Relaxed point defects in Ba2PdH4 (P21/c)

Each is one defect in a periodic cell, named by the atoms that it adds and removes. Nearby atoms may have rearranged, and its site needn't be the most stable one. Unless it was free, the lattice is the bulk crystal's, which may come from another functional.

One Ba vacancy (Ba23H48Pd12), relaxed in r2SCAN+rVV10:
83
Lattice="-7.4297 8.2538 -0.0705 -7.9317 0 -8.1754 -14.8593 -8.2538 -0.1409" pbc="T T T"
Ba -19.638 -6.112 -8.275
Ba -18.678 -1.993 -8.245
Ba -18.553 6.102 -8.23
H -23.966 0.948 -7.652
H -21.062 -3.647 -7.64
H -13.719 -3.471 -7.593
H -8.919 0.762 -7.554
H -13.726 4.71 -7.593
H -16.193 0.948 -7.521
Pd -17.492 0.499 -6.555
Pd -25.098 0.444 -6.511
H -16.75 -2.371 -6.381
Pd -10.139 0.409 -6.419
H -16.65 5.906 -6.354
Ba -23.479 -5.167 -6.322
H -19.058 -4.197 -6.313
Ba -16.057 -4.948 -6.166
Ba -14.508 -0.827 -6.23
H -26.671 -0.173 -6.191
H -19.092 0.039 -6.205
Ba -15.961 3.318 -6.197
H -18.757 4.04 -6.246
H -11.122 4.283 -6.223
Ba -14.488 7.383 -6.197
H -21.276 -6.507 -6.144
H -11.776 -0.008 -6.144
H -13.821 1.802 -6.107
Pd -20.621 -3.615 -6.028
H -21.046 2.573 -6.018
Pd -12.808 4.608 -6.037
Pd -13.014 -3.853 -5.944
H -22.042 -2.936 -5.664
H -14.158 -3.17 -4.886
H -16.724 0.599 -4.834
H -9.26 0.586 -4.821
H -24.475 0.694 -4.793
H -13.973 4.92 -4.818
H -20.297 -3.594 -4.441
Ba -19.458 -6.263 -4.201
Ba -10.871 -1.951 -4.169
Ba -18.262 -1.833 -4.236
Ba -19.318 1.985 -4.18
Ba -12.022 2.092 -4.181
Ba -10.807 6.389 -4.069
H -13.511 -0.44 -3.654
H -16.108 -4.956 -3.465
H -20.806 -0.559 -3.51
H -6.049 -0.523 -3.455
H -16.192 3.301 -3.463
H -8.661 3.334 -3.464
Pd -17.35 -4.453 -2.451
H -16.396 -1.691 -2.364
Pd -9.889 3.768 -2.379
Ba -15.682 -7.4 -2.259
H -11.033 0.257 -2.294
Pd -17.357 3.795 -2.334
Ba -14.266 -3.247 -2.234
H -9.047 -1.701 -2.166
H -18.418 0.155 -2.161
H -8.982 6.562 -2.18
H -18.934 -3.897 -2.118
Pd -12.638 -0.356 -2.084
H -3.628 0.182 -2.077
Ba -15.657 0.88 -2.116
Ba -8.326 0.895 -2.054
H -13.602 2.48 -2.051
H -11.512 4.289 -2.099
Ba -14.324 5.039 -2.1
Ba -6.853 5.054 -2.093
H -13.577 -5.842 -1.965
H -11.546 -3.912 -2.002
Pd -20.046 -0.378 -1.898
H -6.169 2.446 -1.933
Pd -5.241 -0.354 -1.826
H -16.509 -4.578 -0.786
H -13.675 -0.888 -0.846
H -21.277 -0.832 -0.844
H -6.468 -0.81 -0.757
H -9.093 3.615 -0.736
H -9.176 -4.594 -0.618
Ba -17.966 -2.008 -0.228
Ba -11.794 2.128 -0.113
Ba -4.299 2.209 -0.051
